Relaxed structures: P42/mnm MgF2(100) on P21/c Bi2O3(010)

6 cells of MgF2(100) on 2 of Bi2O3(010), with [001] along [100]; the film is strained by −0.1% and −3.1% in the plane and +1.7% along its normal. The learned potential PET-MAD placed the film on the substrate, for up to three pairs of terminations. DFT then relaxed up to 6 Å on each side of the interface, with the rest of the substrate held and the rest of the film rigid, and the same atoms of each slab alone.

The interface (40 Bi, 96 F, 48 Mg and 60 O atoms), relaxed in r2SCAN+rVV10:
244
Lattice="5.8694 0 0 -0.1272 13.7384 0 0 0 53.76" pbc="T T F"
O 0.53 4.808 7.372
Bi 2.363 5.796 7.436
O 3.401 11.677 7.372
Bi 5.234 12.665 7.436
O 3.383 4.24 8.43
O 0.385 11.11 8.43
Bi 3.431 1.818 8.566
Bi 0.433 8.687 8.566
O 1.498 0.028 8.713
O 4.369 6.897 8.713
Bi 5.336 4.848 9.202
O 1.583 6.756 9.181
Bi 2.338 11.717 9.202
O 4.454 13.625 9.181
O 5.311 2.51 9.321
O 2.313 9.379 9.321
Bi 0.515 0.858 10.383
O 2.507 2.023 10.439
Bi 3.387 7.727 10.383
O 5.378 8.892 10.439
O 3.863 5.469 11.392
O 0.864 12.339 11.392
Bi 1.961 4.389 11.487
Bi 4.832 11.258 11.487
Bi 3.814 1.535 12.604
O 0.961 6.01 12.589
Bi 0.816 8.404 12.604
O 3.832 12.88 12.589
O 0.051 3.356 12.717
O 2.922 10.225 12.717
O 2.82 3.513 13.231
O 5.691 10.383 13.231
Bi 4.927 5.334 13.344
Bi 1.928 12.204 13.344
O 1.91 0.859 13.359
O 4.781 7.728 13.359
Bi 0.916 2.506 14.481
Bi 3.787 9.376 14.481
O 4.839 1.423 14.594
O 1.841 8.292 14.594
O 0.405 4.857 15.383
O 3.276 11.726 15.383
Bi 2.351 5.941 15.496
Bi 5.222 12.81 15.496
Bi 3.491 1.9 16.633
O 3.346 4.294 16.618
Bi 0.493 8.769 16.633
O 0.347 11.163 16.618
O 1.384 0.079 16.746
O 4.255 6.948 16.746
O 1.487 6.79 17.26
O 4.358 13.66 17.26
O 5.395 2.576 17.388
Bi 5.249 4.97 17.373
O 2.396 9.445 17.388
Bi 2.251 11.839 17.373
Bi 0.52 0.928 18.51
Bi 3.391 7.798 18.51
O 2.466 2.012 18.623
O 5.337 8.881 18.623
O 3.901 5.447 19.411
O 0.903 12.316 19.411
Bi 1.955 4.363 19.524
Bi 4.827 11.232 19.524
O 0.961 6.01 20.647
O 3.832 12.88 20.647
Bi 3.814 1.535 20.662
Bi 0.816 8.404 20.662
O 0.051 3.356 20.774
O 2.922 10.225 20.774
O 2.82 3.513 21.289
O 5.691 10.383 21.289
O 1.9 0.867 21.41
Bi 4.924 5.335 21.381
O 4.771 7.716 21.382
Bi 1.936 12.181 21.38
Bi 0.91 2.475 22.531
Bi 3.758 9.339 22.53
O 4.824 1.441 22.633
O 1.821 8.304 22.634
O 3.304 11.671 23.436
Bi 5.257 12.81 23.404
O 0.43 4.926 23.621
Bi 2.386 5.995 23.677
O 1.313 0.148 24.566
O 0.427 11.258 24.589
Bi 3.462 1.909 24.823
O 3.432 4.373 24.811
Bi 0.415 8.918 24.797
O 4.284 7.014 24.963
O 4.333 13.66 25.107
O 1.52 6.973 25.32
O 2.434 9.599 25.342
Bi 2.364 11.904 25.349
O 5.463 2.534 25.451
Bi 5.334 5.001 25.513
Bi 0.45 0.822 26.362
Bi 3.326 8.06 26.535
O 2.533 1.37 26.733
O 5.328 9.032 26.768
F 3.899 11.341 27.787
F 1.112 11.399 27.807
F 4.114 6.071 27.92
F 1.203 6.405 28.033
F 1.024 2.878 28.345
F 4.215 2.897 28.343
Mg 5.46 10.315 28.318
Mg 2.647 1.852 28.726
Mg 2.522 10.826 28.996
Mg 5.595 5.964 29.141
Mg 5.544 1.828 29.203
Mg 2.627 5.872 29.17
F 1.19 0.64 29.647
F 1.082 9.624 29.616
F 4 9.62 29.626
F 4.07 0.631 29.655
F 1.14 5.083 30.102
F 4.13 5.15 30.142
F 5.509 7.477 30.34
F 5.459 12.089 30.349
F 2.597 7.436 30.353
F 2.523 12.077 30.409
F 2.633 2.876 30.551
F 5.557 2.823 30.774
Mg 1.11 8.446 31.246
Mg 1.034 13.043 31.23
Mg 4.012 13.04 31.232
Mg 4.048 8.45 31.265
Mg 1.177 3.787 31.504
Mg 4.076 3.805 31.504
F 2.571 9.405 32.137
F 2.65 0.256 32.157
F 5.583 0.287 32.151
F 5.513 9.383 32.167
F 2.618 4.773 32.336
F 5.563 4.768 32.349
F 1.13 7.092 32.737
F 4.06 7.093 32.747
F 1.081 11.678 32.765
F 4.018 11.676 32.764
F 1.183 2.506 32.898
F 4.091 2.513 32.899
Mg 2.64 1.561 33.695
Mg 5.575 1.561 33.695
Mg 2.598 6.141 33.695
Mg 5.532 6.141 33.695
Mg 2.555 10.72 33.695
Mg 5.49 10.72 33.695
F 1.176 0.62 34.592
F 4.111 0.62 34.592
F 1.134 5.199 34.592
F 4.068 5.199 34.592
F 1.091 9.779 34.592
F 4.026 9.779 34.592
F 2.622 2.91 35.127
F 5.556 2.91 35.127
F 2.579 7.49 35.127
F 5.514 7.49 35.127
F 2.537 12.069 35.127
F 5.472 12.069 35.127
Mg 1.15 3.851 36.025
Mg 4.085 3.851 36.025
Mg 1.108 8.431 36.025
Mg 4.043 8.431 36.025
Mg 1.066 13.01 36.025
Mg 4 13.01 36.025
F 2.656 0.212 36.924
F 5.591 0.212 36.924
F 2.614 4.792 36.924
F 5.549 4.792 36.924
F 2.572 9.371 36.924
F 5.506 9.371 36.924
F 1.169 2.501 37.457
F 4.103 2.501 37.457
F 1.126 7.08 37.457
F 4.061 7.08 37.457
F 1.084 11.66 37.457
F 4.018 11.66 37.457
Mg 2.64 1.561 38.357
Mg 5.575 1.561 38.357
Mg 2.598 6.141 38.357
Mg 5.532 6.141 38.357
Mg 2.555 10.72 38.357
Mg 5.49 10.72 38.357
F 1.176 0.62 39.255
F 4.111 0.62 39.255
F 1.134 5.199 39.255
F 4.068 5.199 39.255
F 1.091 9.779 39.255
F 4.026 9.779 39.255
F 2.622 2.91 39.79
F 5.556 2.91 39.79
F 2.579 7.49 39.79
F 5.514 7.49 39.79
F 2.537 12.069 39.79
F 5.472 12.069 39.79
Mg 1.15 3.851 40.687
Mg 4.085 3.851 40.687
Mg 1.108 8.431 40.687
Mg 4.043 8.431 40.687
Mg 1.066 13.01 40.687
Mg 4 13.01 40.687
F 2.657 0.222 41.58
F 5.591 0.222 41.58
F 2.614 4.801 41.58
F 5.549 4.801 41.58
F 2.572 9.381 41.58
F 5.507 9.381 41.58
F 1.169 2.518 42.151
F 4.103 2.518 42.151
F 1.126 7.098 42.151
F 4.061 7.098 42.151
F 1.084 11.677 42.151
F 4.018 11.677 42.151
Mg 2.639 1.557 43.033
Mg 5.574 1.557 43.033
Mg 2.597 6.136 43.033
Mg 5.532 6.136 43.033
Mg 2.554 10.716 43.033
Mg 5.489 10.716 43.033
F 1.175 0.574 43.9
F 4.109 0.574 43.9
F 1.132 5.153 43.9
F 4.067 5.153 43.9
F 1.09 9.733 43.9
F 4.024 9.733 43.9
F 2.624 2.804 44.561
F 5.558 2.804 44.561
F 2.581 7.384 44.561
F 5.516 7.384 44.561
F 2.539 11.963 44.561
F 5.474 11.963 44.561
Mg 1.153 3.897 45.39
Mg 4.088 3.897 45.39
Mg 1.111 8.477 45.39
Mg 4.045 8.477 45.39
Mg 1.068 13.056 45.39
Mg 4.003 13.056 45.39
F 2.62 4.527 46.387
F 5.555 4.527 46.387
F 2.578 9.107 46.387
F 5.512 9.107 46.387
F 2.535 13.686 46.387
F 5.47 13.686 46.387

The strained slab of P42/mnm MgF2(100) alone (96 F and 48 Mg atoms), relaxed in r2SCAN+rVV10:
144
Lattice="5.8694 0 0 -0.1272 13.7384 0 0 0 32" pbc="T T F"
F 1.175 2.264 6.824
F 4.109 2.264 6.824
F 1.132 6.844 6.825
F 4.067 6.843 6.824
F 1.09 11.422 6.824
F 4.024 11.424 6.825
Mg 2.643 1.616 7.799
Mg 5.577 1.616 7.799
Mg 2.6 6.196 7.799
Mg 5.535 6.196 7.799
Mg 2.558 10.775 7.8
Mg 5.492 10.775 7.799
F 1.178 0.522 8.628
F 4.113 0.522 8.628
F 1.136 5.101 8.627
F 4.071 5.101 8.628
F 1.093 9.681 8.628
F 4.028 9.68 8.628
F 2.622 2.867 9.293
F 5.557 2.867 9.293
F 2.58 7.447 9.293
F 5.515 7.447 9.293
F 2.538 12.026 9.294
F 5.472 12.026 9.293
Mg 1.152 3.853 10.152
Mg 4.087 3.853 10.152
Mg 1.11 8.432 10.152
Mg 4.044 8.432 10.152
Mg 1.067 13.012 10.152
Mg 4.002 13.012 10.152
F 2.658 0.237 11.037
F 5.593 0.237 11.037
F 2.616 4.817 11.037
F 5.551 4.816 11.037
F 2.574 9.396 11.037
F 5.508 9.396 11.037
F 1.169 2.525 11.617
F 4.104 2.526 11.617
F 1.127 7.105 11.617
F 4.062 7.105 11.617
F 1.085 11.684 11.617
F 4.019 11.684 11.617
Mg 2.64 1.57 12.505
Mg 5.575 1.57 12.505
Mg 2.598 6.15 12.505
Mg 5.533 6.15 12.505
Mg 2.555 10.729 12.505
Mg 5.49 10.729 12.505
F 1.176 0.629 13.402
F 4.111 0.629 13.402
F 1.134 5.208 13.402
F 4.069 5.208 13.402
F 1.092 9.788 13.402
F 4.026 9.788 13.402
F 2.622 2.919 13.937
F 5.557 2.919 13.937
F 2.58 7.499 13.937
F 5.514 7.499 13.937
F 2.537 12.078 13.937
F 5.472 12.078 13.937
Mg 1.151 3.86 14.834
Mg 4.085 3.86 14.834
Mg 1.108 8.439 14.834
Mg 4.043 8.439 14.834
Mg 1.066 13.019 14.834
Mg 4.001 13.019 14.834
F 2.657 0.221 15.734
F 5.592 0.221 15.734
F 2.615 4.801 15.734
F 5.549 4.801 15.734
F 2.572 9.38 15.734
F 5.507 9.38 15.734
F 1.169 2.51 16.267
F 4.104 2.51 16.267
F 1.126 7.089 16.267
F 4.061 7.089 16.267
F 1.084 11.669 16.267
F 4.019 11.669 16.267
Mg 2.64 1.57 17.167
Mg 5.575 1.57 17.167
Mg 2.598 6.15 17.167
Mg 5.533 6.15 17.167
Mg 2.555 10.729 17.167
Mg 5.49 10.729 17.167
F 1.176 0.629 18.064
F 4.111 0.629 18.064
F 1.134 5.208 18.064
F 4.069 5.208 18.064
F 1.092 9.788 18.064
F 4.026 9.788 18.064
F 2.622 2.919 18.599
F 5.557 2.919 18.599
F 2.58 7.499 18.599
F 5.514 7.499 18.599
F 2.537 12.078 18.599
F 5.472 12.078 18.599
Mg 1.151 3.86 19.497
Mg 4.085 3.86 19.497
Mg 1.108 8.439 19.497
Mg 4.043 8.439 19.497
Mg 1.066 13.019 19.497
Mg 4.001 13.019 19.497
F 2.657 0.231 20.39
F 5.592 0.231 20.39
F 2.615 4.81 20.39
F 5.55 4.81 20.39
F 2.572 9.389 20.39
F 5.507 9.389 20.39
F 1.169 2.527 20.96
F 4.104 2.527 20.96
F 1.127 7.107 20.96
F 4.061 7.107 20.96
F 1.084 11.686 20.96
F 4.019 11.686 20.96
Mg 2.64 1.565 21.843
Mg 5.574 1.565 21.843
Mg 2.597 6.145 21.843
Mg 5.532 6.145 21.843
Mg 2.555 10.724 21.843
Mg 5.489 10.724 21.843
F 1.175 0.583 22.709
F 4.11 0.583 22.709
F 1.133 5.162 22.709
F 4.067 5.162 22.709
F 1.09 9.742 22.709
F 4.025 9.742 22.709
F 2.624 2.813 23.371
F 5.559 2.813 23.371
F 2.582 7.392 23.371
F 5.516 7.392 23.371
F 2.539 11.972 23.371
F 5.474 11.972 23.371
Mg 1.153 3.906 24.2
Mg 4.088 3.906 24.2
Mg 1.111 8.486 24.2
Mg 4.046 8.486 24.2
Mg 1.069 13.065 24.2
Mg 4.003 13.065 24.2
F 2.62 4.536 25.197
F 5.555 4.536 25.197
F 2.578 9.115 25.197
F 5.513 9.115 25.197
F 2.536 13.695 25.197
F 5.47 13.695 25.197
